Relaxed structures from a DFT study of these cases:
- N on O's site with added F near the interface of amorphous Al2O3 on amorphous InGaZnO4
- N on O's site near the interface of amorphous Al2O3 on amorphous InGaZnO4

They can include metastable forms and reference structures, such as a clean host or a free molecule. Learned potentials proposed many of the starting structures, and made any amorphous part.

A periodic cell (Al52Ga20In20O158Zn20), relaxed in r2SCAN:
270
Lattice="11 0 0 0 11 0 0 0 25.6374" pbc="T T T"
O 7.515 9.507 0.228
O 0.264 9.913 0.248
Ga 8.273 3.707 0.277
In 2.551 3.917 0.566
O 5.643 7.207 0.619
Zn 6.857 0.25 0.77
Zn 3.528 0.515 0.767
Ga 5.645 5.309 1.046
In 9.373 9.123 0.988
O 8.988 5.255 1.064
In 3.561 7.556 1.103
O 1.38 7.706 1.14
O 5.766 3.245 1.196
In 10.951 6.121 1.161
O 3.798 5.407 1.344
O 9.063 2.617 1.572
Zn 10.952 2.869 1.682
O 0.385 0.94 1.783
O 3.114 2.173 1.81
O 3.235 9.864 1.768
Zn 1.373 9.604 1.902
O 0.945 4.422 2.215
O 5.64 0.295 2.367
O 9.582 7.507 2.383
O 8.728 10.585 2.449
Ga 5.564 2.127 2.588
O 6.389 5.653 2.779
Zn 8.4 5.805 2.85
Ga 10.31 0.264 3.104
O 4.285 7.769 3.104
Zn 8.686 2.906 3.413
O 0.279 9.649 3.521
Ga 2.791 2.008 3.612
O 7.053 2.063 3.718
O 0.948 6.7 3.692
In 4.167 9.922 3.669
Ga 10.493 7.863 3.919
O 4.53 2.731 4.038
Zn 4.956 4.821 3.98
Ga 1.357 4.874 4.001
Zn 2.805 7.145 4.157
In 6.15 7.429 4.162
In 7.359 10.984 4.158
O 9.418 4.467 4.262
O 9.972 1.471 4.44
O 2.868 0.41 4.538
O 1.571 3.007 4.515
O 6.006 9.468 4.513
O 3.161 5.244 4.564
O 8.158 7.047 4.747
O 6.431 4.325 5.165
Zn 10.736 3.221 5.337
O 2.98 8.731 5.293
Zn 1.225 9.49 5.281
Ga 5.875 2.6 5.491
O 8.794 10.097 5.463
O 10.689 8.14 5.707
O 0.775 4.915 5.945
In 8.238 5.187 5.858
O 6.638 1.022 5.962
O 5.394 6.74 5.957
In 9.894 0.543 6.466
Zn 2.601 0.714 6.53
In 2.719 4.145 6.526
In 8.696 8.348 6.638
Zn 0.182 6.533 6.784
O 0.848 10.63 6.809
O 4.66 3.197 6.853
O 10.032 2.58 7.015
In 3.793 7.642 6.951
Zn 5.566 5.17 7.247
O 9.26 6.395 7.341
O 4.215 0.188 7.56
O 2.205 2.365 7.553
O 7.427 4.301 7.579
O 3.524 5.667 7.687
O 1.592 7.633 7.662
In 6.404 10.88 7.666
O 7.178 8.971 7.918
O 8.531 0.469 8.075
Ga 0.944 9.287 8.2
Ga 4.251 2.163 8.432
In 8.092 2.534 8.467
O 4.422 8.559 8.638
In 0.31 3.044 8.685
O 10.175 9.053 8.711
O 6.125 1.712 8.76
Zn 8.262 5.49 8.99
O 6.064 6.083 9.048
Zn 2.141 6.355 9.12
Ga 3.936 10.259 9.27
O 1.444 4.534 9.428
O 10.994 1.156 9.521
O 9.414 3.829 9.509
O 2.085 9.879 9.459
In 6.276 8.126 9.644
O 3.561 1.109 9.873
O 4.274 3.485 9.851
In 9.406 10.9 9.936
Zn 1.642 0.578 10.224
Ga 4.899 5.166 10.175
O 8.384 7.076 10.202
Ga 10.085 7.853 10.212
O 5.597 10.154 10.299
O 0.59 6.908 10.507
O 8.168 1.429 10.617
O 3.552 6.407 10.597
Zn 6.249 1.833 10.725
O 6.961 3.768 10.855
O 9.84 9.392 11.328
Ga 3.472 2.494 11.365
In 9.081 3.062 11.539
O 6.229 4.875 11.54
In 1.268 5.106 11.478
O 2.069 1.354 11.892
Zn 7.752 6.329 11.947
Ga 4.013 7.568 11.942
O 5.892 7.728 11.96
O 0.042 3.488 12.071
O 3.395 9.336 12.06
O 5.02 1.631 12.229
O 2.981 4.089 12.203
Zn 5.018 10.594 12.169
O 8.751 4.846 12.671
O 9.946 1.307 12.977
Ga 9.74 8.993 13.116
Ga 0.8 1.386 13.163
O 8.253 7.849 13.232
Ga 2.085 9.329 13.335
O 0.519 8.268 13.436
O 3.554 6.833 13.518
Zn 4.085 4.762 13.64
O 0.661 5.516 13.567
Ga 6.53 8.36 13.67
Ga 5.553 2.733 13.773
Al 10.971 3.952 13.8
O 7.442 2.593 13.893
O 6.061 10.155 13.861
Al 8.083 4.212 14.134
O 1.351 10.838 14.065
O 1.022 2.698 14.412
Al 0.602 6.893 14.587
O 9.48 9.987 14.612
In 9.149 1.158 14.871
O 9.595 3.803 14.946
O 2.971 9.118 15.008
O 7.402 5.549 15.064
O 5.724 7.611 15.245
O 5.187 1.544 15.311
Al 3.605 7.426 15.302
O 10.137 7.163 15.536
Al 6.023 10.991 15.463
O 4.1 5.675 15.624
O 1.918 6.715 15.701
Al 1.911 10.398 15.764
O 3.015 3.424 15.946
Al 5.803 5.721 15.942
Al 9.834 8.932 15.983
O 7.653 0.332 16.129
Al 8.572 6.494 16.142
Al 1.367 2.532 16.174
Al 2.423 5.066 16.258
O 2.216 0.997 16.359
O 8.209 8.273 16.41
O 0.425 9.594 16.447
O 10.538 1.86 16.523
Al 4.533 2.744 16.487
O 0.683 4.272 16.555
O 5.464 9.812 16.697
Al 9.889 3.577 16.77
O 5.77 4.057 16.775
Al 6.504 8.309 16.895
O 8.084 2.712 17.235
O 8.873 5.093 17.217
O 3.928 7.702 17.322
O 6.676 6.455 17.365
Al 7.293 4.189 17.658
O 2.682 10.124 17.675
Al 7.825 1.064 17.756
Al 4.195 9.344 17.855
O 4.254 1.913 17.994
O 2.561 5.255 18.005
Al 2.581 1.03 18.209
O 1.507 2.526 18.184
Al 0.927 9.533 18.165
Al 2.765 6.918 18.429
O 10.223 3.457 18.61
Al 1.085 4.317 18.567
O 1.356 7.911 18.645
O 6.43 0.497 18.683
O 9.271 0.73 18.727
Al 10.837 1.755 18.703
O 6.699 8.554 18.692
O 10.179 9.05 18.693
O 0.837 0.169 18.89
O 0.028 5.727 18.911
Al 7.16 6.83 19.133
O 7.426 4.675 19.348
Al 9.396 5.013 19.29
Al 10.65 7.4 19.343
O 8.877 6.809 19.385
Al 5.066 1.475 19.53
O 4.523 9.342 19.658
Al 9.442 10.276 19.712
Al 6.346 9.972 19.835
O 3.307 0.822 19.94
O 3.452 6.767 20.045
O 5.932 6.385 20.337
O 1.792 4.271 20.369
O 0.382 1.882 20.521
O 5.934 2.785 20.484
O 7.953 10.175 20.559
Al 0.925 0.182 20.782
Al 6.124 4.614 20.787
Al 4.835 7.754 20.795
O 5.551 0.335 20.943
O 1.989 9.725 20.876
O 9.733 4.686 21.01
Al 3.694 10.392 21.017
Al 2.907 5.457 21.084
O 0.059 7.426 21.071
O 10.384 10.383 21.157
Al 1.259 3.005 21.482
O 6.194 8.757 21.491
O 4.344 4.56 21.653
Al 6.556 1.66 21.837
Al 1.616 8.152 21.804
Al 0.047 5.737 21.872
O 3.604 8.344 22.029
O 1.829 6.292 22.214
Al 7.567 9.614 22.183
O 8.213 2.331 22.27
O 7.146 4.847 22.316
Al 8.821 4.165 22.432
O 2.652 2.446 22.511
O 0.978 0.433 22.607
O 0.448 3.98 22.682
O 3.834 10.943 22.806
Al 4.096 3.36 22.935
Al 10.576 10.228 22.929
O 9.028 9.063 23.042
O 6.997 0.12 23.07
O 5.556 2.372 23.16
O 9.767 5.899 23.156
O 0.736 8.839 23.305
Al 2.444 0.864 23.359
O 5.001 6.482 23.559
Al 4.126 7.957 23.648
Al 6.539 5.769 23.708
Al 9.262 7.437 23.783
Al 5.327 10.872 23.772
Al 8.617 1.651 23.879
O 9.952 0.513 24.238
O 9.29 3.496 24.211
O 7.556 7.158 24.218
O 5.349 9.157 24.251
Al 0.073 3.923 24.364
O 4.003 3.472 24.712
O 2.828 8.107 24.8
O 2.145 0.564 25.034
Al 1.031 8.394 25.032
Al 5.659 2.647 25.052
O 6.645 4.61 25.096
O 7.442 1.963 25.203
O 0.989 5.13 25.244
O 10.256 7.66 25.238
Al 6.53 8.239 25.192
O 5.148 0.819 25.277
O 0.57 2.575 25.394
Al 0.425 0.745 25.541
